Relaxed point defects in BaTa2O6 (P-31m)

Each is one defect in a periodic cell, named by the atoms that it adds and removes. Nearby atoms may have rearranged, and its site needn't be the most stable one. Unless it was free, the lattice is the bulk crystal's, which may come from another functional.

One Ta vacancy (Ba8O48Ta15, charge -5), loosely relaxed in r2SCAN:
71
Lattice="-5.3513 -9.2688 0 -10.7027 0 0 0 0 -11.3571" pbc="T T T"
Ba -8.316 -4.521 -11.217
Ba -13.151 -4.418 -11.215
Ba -10.627 -0.308 -11.222
Ba -5.358 -0.011 -11.216
O -10.885 -4.67 -9.783
O -9.25 -2.446 -9.786
O -1.286 -2.136 -9.785
O -6.278 -7.917 -9.653
O -14.007 -8.989 -9.581
O -11.559 -7.442 -9.595
O -8.793 -6.519 -9.573
O -14.077 -6.115 -9.647
O -6.378 -4.509 -9.649
O -3.938 -2.996 -9.584
O -6.511 -1.673 -9.6
O -3.338 -0.148 -9.59
Ta -7.68 -7.819 -8.509
Ta -13.453 -7.376 -8.505
Ta -10.481 -6.267 -8.517
Ta -5.61 -3.331 -8.509
Ta -10.708 -3.089 -8.524
Ta -2.862 -1.676 -8.516
Ta -8.063 -1.315 -8.514
O -9.921 -4.563 -7.486
O -12.381 -3.03 -7.491
O -9.817 -1.673 -7.485
O -12.764 -9.186 -7.388
O -9.592 -7.524 -7.39
O -12.114 -6.273 -7.424
O -7.239 -2.73 -7.429
O -4.399 -1.817 -7.394
O -2.034 -0.268 -7.43
O -14.589 -7.16 -7.063
O -6.923 -6.952 -7.062
O -5.225 -4.416 -7.062
Ba -5.351 -8.864 -5.911
Ba -7.675 -4.832 -5.914
Ba -3.013 -4.845 -5.914
Ba -10.703 -9.257 -5.831
O -9.016 -2.876 -4.05
O -8.609 -9.214 -3.955
O -11.807 -7.478 -3.961
O -9.103 -6.443 -3.957
O -11.357 -4.65 -4.045
O -3.696 -2.802 -3.958
O -6.338 -1.839 -3.954
O -1.015 -1.739 -4.045
O -8.599 -0.029 -3.956
O -6.417 -7.388 -3.861
O -3.774 -6.493 -3.858
O -5.869 -4.652 -3.857
Ta -10.695 -3.092 -3.046
Ta -10.748 -6.178 -2.906
Ta -8.002 -1.586 -2.911
Ta -2.642 -1.51 -2.908
Ta -13.404 -7.758 -2.793
Ta -8.046 -7.687 -2.794
Ta -5.3 -3.094 -2.793
Ta -5.354 -6.18 -2.662
O -10.222 -4.622 -1.826
O -12.252 -2.74 -1.825
O -9.605 -1.928 -1.821
O -7.453 -9.241 -1.736
O -15.039 -7.536 -1.661
O -9.701 -7.42 -1.73
O -12.35 -6.477 -1.731
O -7.036 -6.386 -1.659
O -4.683 -4.624 -1.66
O -6.937 -2.821 -1.733
O -4.23 -1.811 -1.719
O -7.464 -0.058 -1.726

One Ta vacancy (Ba8O48Ta15, charge -4, atomic moments summing to 0.8 μB), loosely relaxed in r2SCAN:
71
Lattice="-5.3513 -9.2688 0 -10.7027 0 0 0 0 -11.3571" pbc="T T T"
Ba -8.328 -4.538 -11.25
Ba -13.15 -4.404 -11.255
Ba -10.623 -0.303 -11.25
Ba -5.353 -0.008 -11.238
O -10.901 -4.675 -9.772
O -9.234 -2.46 -9.77
O -1.28 -2.122 -9.771
O -6.287 -7.911 -9.655
O -14.095 -6.141 -9.672
O -6.351 -4.512 -9.658
O -13.988 -9.005 -9.588
O -11.566 -7.451 -9.574
O -8.808 -6.529 -9.578
O -3.932 -2.982 -9.591
O -6.496 -1.668 -9.567
O -3.35 -0.147 -9.561
Ta -7.7 -7.831 -8.522
Ta -13.427 -7.391 -8.541
Ta -10.48 -6.254 -8.5
Ta -5.601 -3.299 -8.534
Ta -10.708 -3.092 -8.529
Ta -2.846 -1.685 -8.498
Ta -8.078 -1.325 -8.489
O -9.93 -4.567 -7.478
O -12.373 -3.025 -7.481
O -9.812 -1.685 -7.472
O -12.834 -9.166 -7.35
O -9.57 -7.498 -7.367
O -12.128 -6.286 -7.423
O -7.214 -2.732 -7.416
O -4.382 -1.877 -7.361
O -2.048 -0.258 -7.414
O -14.625 -7.125 -7.108
O -6.911 -6.929 -7.089
O -5.199 -4.456 -7.101
Ba -5.361 -8.897 -5.881
Ba -7.715 -4.823 -5.877
Ba -2.959 -4.816 -5.865
Ba -10.704 -9.263 -5.821
O -9.016 -2.879 -4.05
O -8.609 -9.208 -3.96
O -11.809 -7.478 -3.966
O -9.108 -6.438 -3.959
O -11.36 -4.648 -4.046
O -3.692 -2.795 -3.962
O -6.338 -1.84 -3.958
O -1.012 -1.734 -4.047
O -8.6 -0.034 -3.96
O -6.424 -7.379 -3.876
O -3.775 -6.503 -3.875
O -5.857 -4.647 -3.874
Ta -10.695 -3.089 -3.046
Ta -10.753 -6.179 -2.906
Ta -7.998 -1.589 -2.91
Ta -2.642 -1.502 -2.91
Ta -13.406 -7.762 -2.796
Ta -8.047 -7.681 -2.796
Ta -5.297 -3.093 -2.796
Ta -5.353 -6.178 -2.676
O -10.236 -4.62 -1.821
O -12.248 -2.726 -1.822
O -9.599 -1.935 -1.816
O -7.455 -9.232 -1.735
O -15.044 -7.537 -1.67
O -9.7 -7.41 -1.727
O -12.355 -6.482 -1.73
O -7.033 -6.378 -1.667
O -4.679 -4.626 -1.668
O -6.932 -2.823 -1.731
O -4.226 -1.811 -1.719
O -7.468 -0.061 -1.724

One interstitial O atom (Ba8O49Ta16, charge -2), loosely relaxed in r2SCAN:
73
Lattice="-5.3513 -9.2688 0 -10.7027 0 0 0 0 -11.3571" pbc="T T T"
Ba -5.424 -9.261 -11.345
Ba -13.355 -4.757 -11.286
Ba -7.954 -4.505 -11.284
Ba -5.433 -0.011 -11.172
O -11.894 -7.123 -9.831
O -6.558 -2.178 -9.84
O -8.498 -9.256 -9.68
O -9.048 -6.471 -9.689
O -5.758 -4.684 -9.72
O -11.184 -4.584 -9.688
O -3.695 -2.755 -9.702
O -6.359 -7.431 -9.622
O -14.414 -6.543 -9.608
O -9.078 -2.748 -9.61
O -11.706 -1.811 -9.61
O -8.864 -0.009 -9.547
Ta -10.698 -6.198 -8.621
Ta -5.334 -3.068 -8.627
O -6.498 -0.018 -8.608
Ta -13.317 -7.838 -8.474
Ta -7.991 -7.715 -8.516
Ta -5.285 -6.179 -8.502
Ta -10.65 -3.089 -8.502
Ta -7.972 -1.451 -8.473
Ta -2.638 -1.53 -8.51
O -9.623 -7.472 -7.472
O -4.27 -1.794 -7.47
O -7.392 -9.256 -7.416
O -6.971 -6.425 -7.411
O -10.18 -4.703 -7.414
O -4.815 -4.562 -7.422
O -12.33 -2.825 -7.404
O -6.827 -2.651 -7.355
O -4.195 -7.213 -7.282
O -12.181 -6.638 -7.348
O -9.547 -2.063 -7.279
O -8.168 -0.007 -7.017
Ba -11 -9.267 -5.942
Ba -13.377 -4.772 -5.769
Ba -8.04 -4.493 -5.768
Ba -10.536 -0.003 -5.77
O -6.39 -7.468 -3.966
O -11.774 -7.404 -3.98
O -9.055 -6.4 -3.975
O -5.935 -4.651 -3.972
O -11.28 -4.612 -3.964
O -3.707 -2.863 -3.984
O -9.093 -2.78 -3.95
O -6.424 -1.85 -3.983
O -1.038 -1.797 -3.962
O -3.289 0.001 -4
O -13.919 -9.261 -3.928
O -3.736 -6.469 -3.946
Ta -8.041 -7.736 -2.899
Ta -10.681 -6.177 -2.861
Ta -5.334 -3.086 -2.874
Ta -2.69 -1.533 -2.9
Ta -13.369 -7.711 -2.818
Ta -5.374 -6.18 -2.838
Ta -10.723 -3.084 -2.83
Ta -8.022 -1.545 -2.821
O -9.667 -7.479 -1.776
O -4.316 -1.796 -1.777
O -2.109 -0.002 -1.778
O -12.805 -9.264 -1.696
O -4.287 -7.42 -1.703
O -12.305 -6.454 -1.724
O -6.99 -6.471 -1.738
O -10.124 -4.636 -1.732
O -4.79 -4.626 -1.735
O -6.956 -2.805 -1.733
O -1.643 -2.805 -1.74
O -9.637 -1.84 -1.7

One interstitial O atom (Ba8O49Ta16, charge -1, atomic moments summing to 0.9 μB), relaxed in r2SCAN:
73
Lattice="-5.3513 -9.2688 0 -10.7027 0 0 0 0 -11.3571" pbc="T T T"
Ba -13.379 -4.718 -11.33
Ba -7.973 -4.535 -11.329
Ba -5.388 -0.018 -11.276
O -11.854 -7.23 -9.794
O -6.522 -2.072 -9.804
O -8.544 -9.252 -9.669
O -9.056 -6.463 -9.691
O -5.797 -4.671 -9.722
O -11.222 -4.6 -9.693
O -3.712 -2.753 -9.711
O -6.373 -7.433 -9.642
O -14.402 -6.523 -9.618
O -9.07 -2.773 -9.615
O -11.724 -1.81 -9.632
O -8.74 -0.012 -9.561
Ta -10.697 -6.189 -8.616
Ta -5.334 -3.078 -8.62
Ta -13.335 -7.786 -8.476
Ta -8.004 -7.71 -8.529
Ta -5.308 -6.178 -8.524
Ta -10.68 -3.092 -8.524
Ta -7.994 -1.508 -8.473
Ta -2.655 -1.53 -8.525
O -6.515 -0.016 -8.309
O -9.618 -7.432 -7.453
O -4.27 -1.829 -7.454
O -7.423 -9.256 -7.419
O -12.222 -6.576 -7.37
O -6.961 -6.435 -7.42
O -10.174 -4.677 -7.428
O -4.794 -4.59 -7.441
O -1.626 -2.816 -7.416
O -6.872 -2.724 -7.382
O -4.236 -7.298 -7.333
O -9.595 -1.982 -7.329
O -8.048 -0.015 -7.006
Ba -10.802 -9.259 -5.797
Ba -13.375 -4.713 -5.743
Ba -8.05 -4.558 -5.741
Ba -10.608 -0.003 -5.73
O -6.395 -7.463 -3.969
O -11.776 -7.41 -3.984
O -3.741 -6.464 -3.962
O -9.068 -6.434 -3.976
O -11.269 -4.62 -3.972
O -5.934 -4.642 -3.978
O -9.094 -2.781 -3.968
O -3.718 -2.833 -3.986
O -6.422 -1.837 -3.988
O -1.04 -1.802 -3.965
O -3.266 -0.001 -3.994
O -13.944 -9.258 -3.938
Ta -8.034 -7.734 -2.878
Ta -10.69 -6.178 -2.859
Ta -5.345 -3.084 -2.876
Ta -2.68 -1.539 -2.881
Ta -13.376 -7.709 -2.834
Ta -5.369 -6.176 -2.848
Ta -10.712 -3.087 -2.84
Ta -8.027 -1.541 -2.839
O -9.668 -7.48 -1.765
O -4.312 -1.801 -1.767
O -2.11 -0.004 -1.757
O -12.808 -9.261 -1.715
O -4.288 -7.41 -1.71
O -12.31 -6.456 -1.73
O -6.987 -6.465 -1.74
O -10.122 -4.639 -1.737
O -4.795 -4.622 -1.74
O -6.958 -2.795 -1.739
O -1.636 -2.814 -1.743
O -9.636 -1.846 -1.708
Ba -5.373 -9.26 0

One interstitial Ba atom (Ba9O48Ta16, charge +2), loosely relaxed in r2SCAN:
73
Lattice="-5.3513 -9.2688 0 -10.7027 0 0 0 0 -11.3571" pbc="T T T"
Ba -13.36 -7.767 -11.355
Ba -7.998 -4.664 -11.352
Ba -4.872 -0.266 -11.351
Ba -2.674 -4.136 -11.347
O -8.208 -9.254 -9.732
O -5.834 -4.535 -9.661
O -3.898 -2.496 -9.733
O -11.893 -2.151 -9.726
O -6.222 -7.337 -9.647
O -9.024 -6.558 -9.646
O -11.277 -4.853 -9.623
O -9.163 -2.84 -9.644
O -6.556 -1.718 -9.632
O -14.16 -9.186 -9.356
O -11.74 -7.699 -9.357
O -14.222 -6.346 -9.37
Ta -7.846 -7.696 -8.513
Ta -10.616 -6.35 -8.493
Ta -5.249 -6.033 -8.51
Ta -10.746 -3.268 -8.514
Ta -5.427 -2.957 -8.515
Ta -8.18 -1.562 -8.503
Ta -2.646 -1.544 -8.47
Ta -13.377 -7.741 -8.046
O -9.478 -7.538 -7.394
O -6.886 -6.394 -7.419
O -10.133 -4.756 -7.394
O -4.776 -4.463 -7.401
O -1.659 -2.872 -7.411
O -7.022 -2.763 -7.401
O -9.756 -1.974 -7.379
O -4.287 -1.745 -7.412
O -1.987 -0.021 -7.421
O -4.292 -7.253 -7.162
O -12.15 -6.595 -7.145
O -7.644 -0.108 -7.148
Ba -13.351 -4.64 -5.676
Ba -8.019 -4.62 -5.676
Ba -10.666 -0.037 -5.674
Ba -5.362 -0.023 -5.675
O -11.739 -7.234 -4.196
O -3.877 -6.577 -4.199
O -8.375 -0.096 -4.208
O -6.553 -7.539 -3.962
O -9.007 -2.747 -3.954
O -6.264 -1.966 -3.971
O -9.14 -6.4 -3.932
O -5.912 -4.757 -3.948
O -11.245 -4.458 -3.941
O -3.664 -2.883 -3.937
O -1.031 -1.741 -3.924
O -3.336 -0.035 -3.93
Ta -13.35 -7.729 -3.308
Ta -5.419 -6.356 -2.852
Ta -7.844 -1.552 -2.853
Ta -2.678 -1.557 -2.872
Ta -8.182 -7.711 -2.844
Ta -10.773 -6.033 -2.835
Ta -5.285 -3.272 -2.842
Ta -10.592 -2.956 -2.824
O -12.565 -9.179 -2
O -14.993 -7.705 -1.998
O -12.504 -6.344 -1.977
O -9.811 -7.355 -1.714
O -7.004 -6.586 -1.696
O -4.767 -4.859 -1.721
O -10.162 -4.541 -1.693
O -6.866 -2.835 -1.712
O -9.465 -1.714 -1.715
O -7.824 -9.267 -1.616
O -12.129 -2.515 -1.611
O -4.13 -2.169 -1.618
Ba -0.456 -0.255 0

One interstitial Ba atom (Ba9O48Ta16, charge +1, atomic moments summing to 0.8 μB), loosely relaxed in r2SCAN:
73
Lattice="-5.3513 -9.2688 0 -10.7027 0 0 0 0 -11.3571" pbc="T T T"
Ba -13.359 -7.749 -11.354
Ba -8.001 -4.659 -11.353
Ba -4.866 -0.274 -11.354
Ba -0.462 -0.268 -11.355
Ba -2.67 -4.116 -11.349
O -8.204 -9.256 -9.72
O -3.908 -2.494 -9.722
O -11.904 -2.161 -9.716
O -6.208 -7.332 -9.638
O -8.992 -6.554 -9.64
O -11.271 -4.867 -9.625
O -5.86 -4.519 -9.647
O -9.178 -2.857 -9.641
O -6.572 -1.717 -9.631
O -14.234 -9.211 -9.387
O -11.67 -7.749 -9.387
O -14.213 -6.261 -9.397
Ta -7.833 -7.698 -8.499
Ta -10.612 -6.366 -8.504
Ta -5.235 -6.025 -8.51
Ta -10.752 -3.278 -8.5
Ta -5.442 -2.949 -8.5
Ta -8.199 -1.55 -8.512
Ta -2.651 -1.548 -8.456
Ta -13.375 -7.738 -8.152
O -9.463 -7.543 -7.388
O -6.879 -6.393 -7.409
O -10.118 -4.761 -7.397
O -4.781 -4.447 -7.389
O -1.686 -2.905 -7.41
O -7.043 -2.768 -7.4
O -9.778 -1.973 -7.378
O -4.307 -1.714 -7.409
O -1.959 -0.031 -7.416
O -4.276 -7.226 -7.19
O -12.131 -6.608 -7.185
O -7.667 -0.111 -7.185
Ba -15.947 -9.254 -5.675
Ba -10.781 -9.244 -5.676
Ba -13.355 -4.73 -5.674
Ba -8.02 -4.627 -5.675
O -11.751 -7.219 -4.159
O -3.895 -6.597 -4.16
O -8.354 -0.103 -4.17
O -6.566 -7.542 -3.967
O -11.239 -4.448 -3.954
O -8.987 -2.755 -3.955
O -6.245 -1.966 -3.973
O -9.144 -6.395 -3.938
O -5.921 -4.762 -3.948
O -3.641 -2.91 -3.941
O -1.013 -1.713 -3.932
O -3.362 -0.039 -3.936
Ta -13.355 -7.732 -3.2
Ta -8.194 -7.708 -2.856
Ta -5.277 -3.28 -2.854
Ta -2.672 -1.558 -2.891
Ta -5.42 -6.368 -2.843
Ta -10.788 -6.028 -2.832
Ta -10.579 -2.951 -2.842
Ta -7.827 -1.545 -2.844
O -12.5 -9.209 -1.963
O -15.06 -7.753 -1.966
O -12.515 -6.26 -1.951
O -9.822 -7.349 -1.717
O -7.032 -6.578 -1.702
O -4.77 -4.87 -1.719
O -10.145 -4.525 -1.704
O -6.852 -2.855 -1.714
O -9.45 -1.717 -1.718
O -12.12 -2.511 -1.628
O -4.122 -2.174 -1.63
O -2.475 0 -1.63

One interstitial Ta atom (Ba8O48Ta17, charge +5), loosely relaxed in r2SCAN:
73
Lattice="-5.3513 -9.2688 0 -10.7027 0 0 0 0 -11.3571" pbc="T T T"
Ta -13.376 -7.721 -11.338
Ba -8.009 -4.627 -11.34
Ba -2.691 -4.132 -11.347
Ba -4.924 -0.264 -11.346
Ba -0.437 -0.238 -11.347
O -13.759 -9.161 -9.986
O -11.94 -7.333 -9.986
O -14.433 -6.673 -9.986
O -6.474 -7.451 -9.711
O -9.131 -6.525 -9.743
O -11.276 -4.56 -9.696
O -5.808 -4.633 -9.744
O -9.129 -2.723 -9.743
O -6.358 -1.877 -9.705
O -3.769 -2.642 -9.579
O -1.163 -1.919 -9.573
O -3.094 -0.036 -9.58
Ta -5.448 -6.197 -8.678
Ta -10.674 -6.078 -8.681
Ta -7.963 -1.62 -8.679
Ta -8.091 -7.723 -8.502
Ta -5.31 -3.134 -8.49
Ta -10.681 -3.029 -8.495
Ta -13.375 -7.724 -8.41
Ta -2.674 -1.536 -8.307
O -4.325 -7.464 -7.566
O -12.327 -6.426 -7.562
O -7.429 -0.015 -7.563
O -9.753 -7.451 -7.508
O -6.981 -6.38 -7.515
O -10.057 -4.662 -7.518
O -4.732 -4.715 -7.494
O -7.033 -2.852 -7.512
O -9.6 -1.741 -7.494
O -7.561 -9.203 -7.267
O -12.226 -2.746 -7.264
O -4.292 -1.941 -7.259
Ba -8.026 -4.631 -5.652
Ba -2.673 -4.581 -5.656
Ba -5.31 -0.024 -5.656
Ba -0.046 -0.023 -5.655
O -8.503 -9.221 -4.045
O -3.826 -2.752 -4.047
O -11.755 -1.933 -4.041
O -11.733 -7.442 -3.774
O -6.327 -7.447 -3.819
O -9.078 -6.372 -3.791
O -3.742 -6.428 -3.767
O -11.329 -4.703 -3.806
O -5.992 -4.673 -3.794
O -9.012 -2.846 -3.794
O -6.44 -1.743 -3.815
O -8.614 -0.013 -3.768
Ta -2.674 -1.55 -2.99
Ta -13.378 -7.715 -2.927
Ta -7.987 -7.734 -2.829
Ta -10.727 -3.127 -2.819
Ta -5.372 -3.048 -2.828
Ta -10.62 -6.19 -2.624
Ta -5.39 -6.105 -2.622
Ta -8.08 -1.605 -2.626
O -1.559 -2.632 -1.719
O -4.163 -1.984 -1.717
O -2.296 -0.044 -1.724
O -9.605 -7.468 -1.614
O -6.927 -6.57 -1.563
O -10.228 -4.63 -1.568
O -4.826 -4.585 -1.597
O -6.91 -2.705 -1.565
O -9.68 -1.867 -1.601
O -12.988 -9.155 -1.351
O -14.82 -7.344 -1.35
O -12.334 -6.66 -1.351

One interstitial Ta atom (Ba8O48Ta17, charge +4, atomic moments summing to 0.8 μB), loosely relaxed in r2SCAN:
73
Lattice="-5.3513 -9.2688 0 -10.7027 0 0 0 0 -11.3571" pbc="T T T"
Ta -13.378 -7.721 -11.338
Ba -8.008 -4.627 -11.336
Ba -2.695 -4.141 -11.342
Ba -4.931 -0.259 -11.341
Ba -0.426 -0.235 -11.342
O -13.778 -9.206 -9.957
O -11.893 -7.328 -9.958
O -14.461 -6.635 -9.958
O -6.463 -7.444 -9.707
O -9.11 -6.518 -9.727
O -11.28 -4.573 -9.691
O -5.821 -4.616 -9.73
O -9.137 -2.744 -9.728
O -6.369 -1.871 -9.702
O -3.778 -2.636 -9.577
O -1.163 -1.926 -9.57
O -3.088 -0.028 -9.578
Ta -5.417 -6.192 -8.683
Ta -10.687 -6.108 -8.686
Ta -7.983 -1.595 -8.686
Ta -13.375 -7.725 -8.466
Ta -8.073 -7.715 -8.488
Ta -5.326 -3.121 -8.477
Ta -10.686 -3.048 -8.481
Ta -2.675 -1.534 -8.31
O -9.738 -7.453 -7.498
O -4.309 -7.449 -7.549
O -12.323 -6.449 -7.543
O -6.963 -6.389 -7.504
O -10.076 -4.674 -7.507
O -4.735 -4.7 -7.487
O -7.033 -2.831 -7.501
O -9.611 -1.753 -7.486
O -7.45 -0.008 -7.546
O -7.536 -9.208 -7.269
O -12.245 -2.763 -7.266
O -4.299 -1.916 -7.262
Ba -8.026 -4.631 -5.657
Ba -2.674 -4.63 -5.657
Ba -5.352 0 -5.659
Ba -0.004 0 -5.658
O -8.527 -9.226 -4.042
O -3.808 -2.77 -4.043
O -11.746 -1.909 -4.037
O -6.337 -7.451 -3.829
O -11.75 -7.429 -3.785
O -9.092 -6.382 -3.806
O -3.745 -6.449 -3.778
O -11.326 -4.691 -3.816
O -5.976 -4.681 -3.809
O -9.012 -2.83 -3.808
O -6.431 -1.752 -3.824
O -8.596 -0.006 -3.778
Ta -2.673 -1.55 -2.99
Ta -13.378 -7.716 -2.867
Ta -8.001 -7.728 -2.84
Ta -10.714 -3.118 -2.829
Ta -5.369 -3.063 -2.838
Ta -10.644 -6.187 -2.625
Ta -5.381 -6.127 -2.623
Ta -8.065 -1.587 -2.627
O -1.558 -2.641 -1.725
O -4.169 -1.98 -1.722
O -2.287 -0.04 -1.73
O -9.615 -7.468 -1.623
O -6.95 -6.557 -1.581
O -10.204 -4.618 -1.587
O -4.821 -4.594 -1.605
O -6.91 -2.732 -1.582
O -9.675 -1.857 -1.61
O -12.967 -9.196 -1.372
O -14.866 -7.34 -1.371
O -12.307 -6.623 -1.372

O in place of one Ba atom (Ba7O49Ta16, charge +2), loosely relaxed in r2SCAN:
72
Lattice="-5.3513 -9.2688 0 -10.7027 0 0 0 0 -11.3571" pbc="T T T"
O -5.811 -9.215 -10.106
O -6.408 -1.87 -9.766
O -11.747 -7.403 -9.748
O -14.452 -6.497 -9.661
O -5.938 -4.756 -9.675
O -3.72 -2.766 -9.652
O -8.525 -0.002 -9.689
O -9.054 -6.496 -9.584
O -11.248 -4.54 -9.631
O -9.111 -2.789 -9.637
O -0.93 -1.069 -9.599
O -8.775 -9.254 -9.479
O -6.287 -8.107 -9.467
Ta -10.778 -6.149 -8.662
Ta -5.435 -3.153 -8.708
Ta -13.346 -7.762 -8.579
Ta -7.993 -1.512 -8.59
Ta -5.199 -6.148 -8.437
Ta -10.523 -3.154 -8.372
Ta -2.923 -1.513 -8.359
Ta -8.261 -7.762 -8.295
O -1.588 -2.741 -7.679
O -6.939 -6.525 -7.61
O -12.339 -6.387 -7.514
O -4.664 -4.666 -7.46
O -6.975 -2.904 -7.543
O -7.342 -0.008 -7.478
O -14.938 -7.505 -7.405
O -10.019 -4.63 -7.385
O -4.451 -1.902 -7.372
O -9.579 -1.765 -7.384
O -9.807 -7.399 -7.319
O -2.369 -0.024 -7.17
Ba -13.376 -4.739 -5.553
Ba -7.934 -4.577 -5.551
Ba -16.038 -9.258 -5.541
Ba -5.402 -0.047 -5.517
O -6.47 -2.005 -4.055
O -11.827 -7.359 -4.043
O -14.48 -6.606 -4.022
O -9.094 -6.483 -3.992
O -5.77 -4.721 -4.04
O -11.243 -4.583 -3.989
O -9.14 -2.785 -3.997
O -3.711 -2.751 -4.004
O -8.587 -9.259 -3.937
O -6.431 -7.469 -3.923
O -1.037 -1.756 -3.871
O -8.573 -0.066 -3.95
Ta -10.721 -6.162 -2.923
Ta -5.319 -3.153 -2.924
Ta -13.388 -7.775 -2.827
Ta -8.047 -7.724 -2.791
Ta -5.326 -6.253 -2.792
Ta -10.71 -3.061 -2.779
Ta -8.023 -1.619 -2.822
Ta -2.677 -1.517 -2.773
O -4.761 -4.665 -1.755
O -6.919 -2.881 -1.763
O -7.311 -0.059 -1.827
O -14.929 -7.415 -1.693
O -9.677 -7.377 -1.732
O -12.301 -6.519 -1.746
O -7 -6.404 -1.737
O -10.227 -4.663 -1.709
O -1.669 -2.855 -1.714
O -9.538 -1.99 -1.653
O -4.321 -1.896 -1.741
O -7.632 -9.253 -1.626
Ba -10.64 -9.265 -0.141
Ba -13.388 -4.734 -0.106
Ba -8.126 -4.573 -0.112

O in place of one Ba atom (Ba7O49Ta16, charge -2), relaxed in r2SCAN:
72
Lattice="-5.3513 -9.2688 0 -10.7027 0 0 0 0 -11.3571" pbc="T T T"
O -1.314 -2.249 -11.04
O -13.872 -9.238 -9.63
O -11.684 -7.485 -9.601
O -6.399 -7.361 -9.628
O -9.043 -6.445 -9.616
O -11.243 -4.667 -9.553
O -5.967 -4.607 -9.596
O -3.801 -2.764 -9.556
O -1.192 -2.023 -9.613
O -6.438 -1.826 -9.619
O -14.339 -6.333 -9.548
O -9.092 -2.862 -9.532
O -3.302 -0.003 -9.524
Ta -13.363 -7.722 -8.529
Ta -7.952 -7.705 -8.514
Ta -10.67 -6.217 -8.499
Ta -5.325 -6.174 -8.533
Ta -5.41 -3.093 -8.469
Ta -8.062 -1.492 -8.516
Ta -10.678 -3.134 -8.399
Ta -2.76 -1.525 -8.394
O -7.39 -9.247 -7.383
O -14.981 -7.443 -7.411
O -9.562 -7.395 -7.35
O -12.267 -6.516 -7.353
O -4.808 -4.618 -7.361
O -7.01 -2.767 -7.36
O -9.689 -1.747 -7.391
O -12.843 -9.257 -7.339
O -6.906 -6.484 -7.332
O -10.136 -4.641 -7.31
O -1.593 -2.72 -7.309
O -4.341 -1.804 -7.307
Ba -10.719 -9.162 -5.636
Ba -5.315 -9.181 -5.647
Ba -13.373 -4.7 -5.636
Ba -7.992 -4.66 -5.637
O -8.529 -9.25 -4.053
O -11.138 -4.604 -4.071
O -9.049 -2.738 -4.053
O -3.738 -2.723 -4.061
O -11.836 -7.345 -4.007
O -9.099 -6.533 -4.028
O -3.76 -6.463 -3.957
O -5.859 -4.63 -3.993
O -6.417 -1.808 -4.01
O -13.988 -9.222 -3.891
O -6.376 -7.439 -3.907
O -11.649 -1.681 -3.928
Ta -10.693 -6.159 -2.908
Ta -10.652 -3.056 -2.883
Ta -5.329 -3.057 -2.924
Ta -2.638 -1.517 -2.878
Ta -13.396 -7.681 -2.759
Ta -8.015 -7.737 -2.835
Ta -5.344 -6.157 -2.764
Ta -8.024 -1.516 -2.837
O -12.417 -3.024 -2.013
O -12.682 -9.24 -1.771
O -9.678 -7.438 -1.768
O -7.049 -6.347 -1.772
O -10.105 -4.64 -1.783
O -6.92 -2.776 -1.753
O -4.272 -1.831 -1.773
O -4.25 -7.322 -1.657
O -12.287 -6.407 -1.732
O -4.788 -4.571 -1.732
O -9.556 -1.944 -1.726
O -2.222 0 -1.736
Ba -8.078 -4.524 -0.026
Ba -2.62 -4.488 -0.001
Ba -5.249 -0.054 -0.021

O in place of one Ba atom (Ba7O49Ta16, charge -4), loosely relaxed in r2SCAN:
72
Lattice="-5.3513 -9.2688 0 -10.7027 0 0 0 0 -11.3571" pbc="T T T"
Ba -10.735 -9.217 -11.276
Ba -13.4 -4.694 -11.297
Ba -7.989 -4.653 -11.277
O -0.482 -0.824 -10.86
O -11.642 -1.631 -9.754
O -13.709 -9.256 -9.712
O -6.531 -7.23 -9.715
O -11.762 -7.347 -9.629
O -9.14 -6.422 -9.626
O -3.706 -6.394 -9.568
O -5.865 -4.582 -9.617
O -9.004 -2.912 -9.579
O -6.327 -1.832 -9.615
O -3.382 -0.005 -9.568
O -11.375 -4.602 -9.545
O -3.647 -2.901 -9.538
Ta -8.04 -7.791 -8.607
Ta -8.073 -1.573 -8.61
Ta -13.362 -7.753 -8.535
Ta -5.406 -6.177 -8.535
Ta -10.875 -2.986 -8.496
Ta -2.494 -1.655 -8.495
Ta -10.679 -6.108 -8.414
Ta -5.303 -3.03 -8.411
O -7.318 -9.258 -7.485
O -9.7 -1.692 -7.485
O -12.875 -9.262 -7.351
O -4.318 -7.465 -7.438
O -9.611 -7.447 -7.384
O -6.99 -2.752 -7.375
O -12.289 -6.531 -7.319
O -6.952 -6.525 -7.348
O -10.111 -4.631 -7.337
O -4.887 -4.643 -7.313
O -4.288 -1.834 -7.316
O -12.316 -2.816 -7.09
Ba -10.739 -9.263 -5.755
Ba -7.981 -4.649 -5.755
Ba -16.045 -9.255 -5.733
Ba -2.736 -4.706 -5.694
O -11.819 -7.415 -3.999
O -14.476 -6.547 -3.999
O -9.117 -6.494 -4.01
O -5.854 -4.674 -3.994
O -11.274 -4.614 -3.972
O -9.102 -2.821 -4.015
O -3.718 -2.785 -3.973
O -6.424 -1.887 -4.007
O -3.246 -0.015 -4.011
O -6.4 -7.504 -3.922
O -8.657 -0.034 -3.916
O -0.992 -1.713 -3.846
Ta -10.723 -6.176 -2.895
Ta -5.336 -3.106 -2.883
Ta -13.405 -7.756 -2.809
Ta -8.055 -7.754 -2.847
Ta -5.354 -6.219 -2.809
Ta -10.698 -3.079 -2.8
Ta -8.042 -1.594 -2.844
Ta -2.67 -1.529 -2.796
O -9.694 -7.448 -1.76
O -7.045 -6.383 -1.8
O -6.956 -2.864 -1.756
O -1.703 -2.944 -1.798
O -7.348 -0.036 -1.803
O -7.615 -9.256 -1.709
O -14.951 -7.368 -1.69
O -12.318 -6.478 -1.732
O -10.135 -4.674 -1.733
O -4.779 -4.64 -1.736
O -9.562 -1.965 -1.706
O -4.332 -1.841 -1.725
